Relaxed surfaces of Ni2LiSn (Fm-3m)

Miller indices refer to the conventional cell with roughly a = 6.0 Å. A slab's termination, or an adsorbate's site, needn't be the most stable one. Unless it was free, the lattice is the bulk crystal's, which may come from another functional.

A (110) slab (7 Li, 14 Ni and 7 Sn atoms), relaxed in r2SCAN:
28
Lattice="4.2018 0 0 0 5.9423 0 0 0 26.8855" pbc="T T F"
Sn 0 0 6.911
Li 0 2.971 6.88
Ni 2.101 1.253 7.432
Ni 2.101 4.689 7.432
Ni 0 1.437 9.135
Ni 0 4.505 9.135
Sn 2.101 2.971 9.245
Li 2.101 0 9.428
Sn 0 0 11.328
Li 0 2.971 11.29
Ni 2.101 1.504 11.362
Ni 2.101 4.438 11.362
Li 2.101 0 13.443
Ni 0 1.493 13.443
Sn 2.101 2.971 13.443
Ni 0 4.449 13.443
Ni 2.101 1.504 15.523
Ni 2.101 4.438 15.523
Sn 0 0 15.557
Li 0 2.971 15.595
Li 2.101 0 17.457
Sn 2.101 2.971 17.64
Ni 0 1.437 17.75
Ni 0 4.505 17.75
Ni 2.101 1.253 19.454
Ni 2.101 4.689 19.454
Sn 0 0 19.974
Li 0 2.971 20.005

A (111) slab (10 Li, 20 Ni and 10 Sn atoms), relaxed in r2SCAN:
40
Lattice="4.2018 0 0 0 7.2778 0 0 0 31.4339" pbc="T T F"
Li 0 2.419 7.117
Ni 2.101 1.221 8.408
Ni 0 4.835 8.42
Sn 0 7.26 8.728
Sn 2.101 3.647 8.785
Ni 2.101 6.079 9.621
Ni 0 2.407 9.665
Li 2.101 1.217 10.705
Li 0 4.84 10.7
Ni 0 0.003 11.347
Ni 2.101 3.628 11.398
Sn 0 2.42 12.284
Sn 2.101 6.064 12.251
Ni 2.101 1.205 13.171
Ni 0 4.854 13.168
Li 2.101 3.638 13.987
Li 0 7.277 13.969
Ni 2.101 6.065 14.846
Ni 0 2.425 14.87
Sn 2.101 1.213 15.717
Sn 0 4.852 15.717
Ni 0 0.001 16.564
Ni 2.101 3.639 16.587
Li 2.101 6.066 17.446
Li 0 2.427 17.465
Ni 2.101 1.22 18.263
Ni 0 4.849 18.266
Sn 0 0.006 19.15
Sn 2.101 3.639 19.183
Ni 2.101 6.076 20.036
Ni 0 2.423 20.087
Li 2.101 1.209 20.729
Li 0 4.864 20.734
Ni 0 0.018 21.769
Ni 2.101 3.625 21.813
Sn 2.101 6.057 22.649
Sn 0 2.443 22.706
Ni 2.101 1.205 23.026
Ni 0 4.869 23.014
Li 0 0.007 24.317

A (331) slab (16 Li, 32 Ni and 16 Sn atoms), relaxed in r2SCAN:
64
Lattice="8.4037 0 0 2.1009 9.1577 0 0 0 25.1861" pbc="T T F"
Li 4.212 2.856 7.053
Sn 6.314 9.054 7.635
Sn 2.11 9.09 7.662
Ni 2.126 1.206 7.857
Ni 6.298 1.209 7.857
Li 2.119 6.216 8.265
Li 6.302 6.211 8.275
Ni 4.208 7.929 8.39
Ni 8.418 7.932 8.403
Sn 2.095 3.384 9.032
Sn 6.324 3.386 9.036
Ni 4.209 4.717 9.161
Ni 8.412 4.735 9.187
Ni 4.209 1.907 9.423
Ni 8.413 1.924 9.397
Li 2.109 0.503 10.044
Li 6.307 0.511 10.044
Ni 2.106 8.202 10.144
Ni 6.31 8.209 10.139
Sn 4.21 6.765 10.578
Sn 8.408 6.765 10.588
Ni 2.11 5.241 10.839
Ni 6.306 5.235 10.855
Li 4.205 3.788 11.333
Li 8.408 3.792 11.339
Ni 2.112 2.463 11.5
Ni 6.299 2.467 11.502
Sn 4.205 0.973 11.892
Sn 8.406 0.986 11.872
Ni 4.196 8.685 12.285
Ni 8.414 8.686 12.275
Li 2.101 7.225 12.594
Li 6.302 7.234 12.592
Ni 4.207 5.774 12.901
Ni 8.394 5.774 12.911
Sn 2.097 4.329 13.294
Sn 6.3 4.316 13.314
Ni 4.191 2.839 13.686
Ni 8.407 2.834 13.684
Li 6.299 1.51 13.847
Li 2.097 1.514 13.853
Ni 4.192 0.061 14.347
Ni 8.401 0.066 14.331
Sn 4.194 7.694 14.608
Sn 8.4 7.694 14.598
Ni 2.094 6.25 15.047
Ni 6.298 6.258 15.042
Li 4.194 4.799 15.142
Li 8.4 4.79 15.142
Ni 2.094 3.395 15.763
Ni 6.293 3.378 15.789
Ni 2.094 0.585 16.025
Ni 6.295 0.567 15.999
Sn 4.208 1.918 16.154
Sn 8.382 1.916 16.15
Ni 4.196 6.53 16.796
Ni 8.39 6.527 16.783
Li 2.101 8.249 16.911
Li 6.284 8.243 16.921
Ni 4.176 4.096 17.329
Ni 8.409 4.092 17.329
Sn 6.294 5.369 17.524
Sn 2.089 5.405 17.551
Li 2.09 2.446 18.133

A (311) slab (14 Li, 28 Ni and 14 Sn atoms), relaxed in r2SCAN:
56
Lattice="7.2778 0 0 2.4259 8.0459 0 0 0 26.8217" pbc="T T F"
Sn 0.065 0.01 7.248
Li 2.482 1.537 7.736
Li 3.721 5.439 7.684
Ni 5.118 0.716 7.998
Ni 6.941 4.474 7.985
Ni 8.604 6.158 8.509
Ni 7.295 2.206 8.564
Sn 4.815 3.04 8.818
Sn 6.172 6.844 8.774
Ni 2.111 3.786 9.086
Ni 3.784 7.613 9.394
Li 6.202 0.298 9.966
Ni 3.691 1.035 10.119
Li 7.302 4.39 10.118
Ni 4.882 5.185 10.194
Sn 1.28 1.832 10.701
Sn 2.455 5.823 10.73
Ni 6.047 2.548 11.126
Ni 7.279 6.582 11.21
Li 3.622 3.299 11.499
Li 4.88 7.319 11.626
Ni 0.028 0.006 12.117
Ni 1.228 4.01 12.167
Sn 4.824 0.752 12.448
Sn 6.015 4.745 12.496
Ni 2.428 1.495 12.97
Ni 3.606 5.477 12.985
Li 7.278 2.194 13.411
Li 8.491 6.217 13.411
Ni 6.097 6.958 13.837
Ni 4.85 2.894 13.852
Sn 3.689 7.69 14.326
Sn 2.454 3.637 14.373
Ni 6.05 0.379 14.654
Ni 7.25 4.383 14.704
Li 4.824 5.116 15.196
Li 3.656 1.09 15.323
Ni 2.424 5.853 15.612
Ni 1.231 1.84 15.696
Sn 5.997 2.556 16.12
Sn 7.249 6.611 16.092
Ni 4.821 7.25 16.628
Ni 3.587 3.354 16.703
Li 9.68 8.045 16.704
Li 8.353 4.091 16.856
Ni 5.919 4.821 17.428
Ni 5.167 0.602 17.736
Sn 2.463 1.349 18.004
Sn 3.531 5.59 18.048
Ni 7.26 2.183 18.257
Ni 8.378 6.277 18.312
Ni 2.16 3.673 18.824
Ni 2.762 7.961 18.837
Li 4.796 2.851 19.086
Li 5.983 6.996 19.138
Sn 7.213 4.379 19.574
